Relaxed structures: P-3m1 Ta2C(0001) on P4/mmm FePd(101)

3 cells of Ta2C(0001) on 2 of FePd(101), with [01-10] along [1-1-1]; the film is strained by +0.5% and −1.2% in the plane and +0.4% along its normal. The learned potential PET-MAD placed the film on the substrate, for up to three pairs of terminations. DFT then relaxed up to 6 Å on each side of the interface, with the rest of the substrate held and the rest of the film rigid, and the same atoms of each slab alone.

The interface (9 C, 12 Fe, 12 Pd and 18 Ta atoms), relaxed in r2SCAN+rVV10:
51
Lattice="2.6999 4.5977 0 -2.6999 4.5977 0 0 0 40.32" pbc="T T F"
Fe 0 1.268 7.345
Pd -1.35 3.567 7.345
Pd 1.35 3.567 7.345
Fe 0 5.866 7.345
Fe 0 2.853 9.53
Pd -1.35 5.152 9.53
Pd 1.35 5.152 9.53
Fe 0 7.451 9.53
Fe 0 4.439 11.716
Pd -1.35 6.738 11.716
Pd 1.35 6.738 11.716
Fe 0 9.037 11.716
Fe 0.002 1.437 13.912
Pd -1.355 3.732 13.891
Pd 1.348 3.728 13.897
Fe 0 6.031 13.912
Fe -0.036 2.988 16.056
Pd -1.347 5.287 16.078
Pd 1.365 5.286 16.085
Fe -0.02 7.546 16.081
Fe 0.086 9.027 18.224
Pd 1.248 2.243 18.29
Fe 0.123 4.623 18.258
Pd 1.338 6.835 18.363
Ta -0.499 3.692 20.602
Ta 2.204 5.262 20.604
Ta -0.432 6.776 20.611
C 1.327 3.71 21.846
C -1.372 5.245 21.848
C 1.323 6.775 21.896
Ta 0.433 2.18 23.101
Ta 0.423 5.235 23.114
Ta 0.424 8.317 23.114
Ta -0.5 3.712 25.55
Ta 2.2 5.245 25.55
Ta -0.5 6.778 25.55
C 1.299 3.713 26.808
C -1.401 5.245 26.808
C 1.299 6.778 26.808
Ta 0.4 2.18 28.066
Ta 0.4 5.246 28.066
Ta 0.4 8.311 28.066
Ta -0.507 3.711 30.482
Ta 2.192 5.243 30.482
Ta -0.507 6.776 30.482
C 1.29 3.712 31.736
C -1.41 5.245 31.736
C 1.29 6.777 31.736
Ta 0.391 2.179 33.008
Ta 0.391 5.244 33.008
Ta 0.391 8.309 33.008

The strained slab of P-3m1 Ta2C(0001) alone (9 C and 18 Ta atoms), relaxed in r2SCAN+rVV10:
27
Lattice="2.6999 4.5977 0 -2.6999 4.5977 0 0 0 25.6" pbc="T T F"
Ta -0.491 3.789 6.614
Ta 2.209 5.322 6.614
Ta -0.491 6.854 6.614
C 1.304 3.789 7.841
C -1.395 5.322 7.841
C 1.304 6.854 7.841
Ta 0.402 2.256 9.086
Ta 0.402 5.321 9.086
Ta 0.402 8.386 9.086
Ta -0.529 3.789 11.542
Ta 2.171 5.322 11.542
Ta -0.529 6.854 11.542
C 1.27 3.789 12.8
C -1.43 5.322 12.8
C 1.27 6.855 12.8
Ta 0.371 2.257 14.058
Ta 0.371 5.322 14.058
Ta 0.371 8.387 14.058
Ta -0.536 3.788 16.474
Ta 2.164 5.32 16.474
Ta -0.536 6.853 16.474
C 1.261 3.789 17.728
C -1.439 5.322 17.728
C 1.261 6.854 17.728
Ta 0.362 2.255 19.001
Ta 0.362 5.32 19.001
Ta 0.362 8.386 19.001
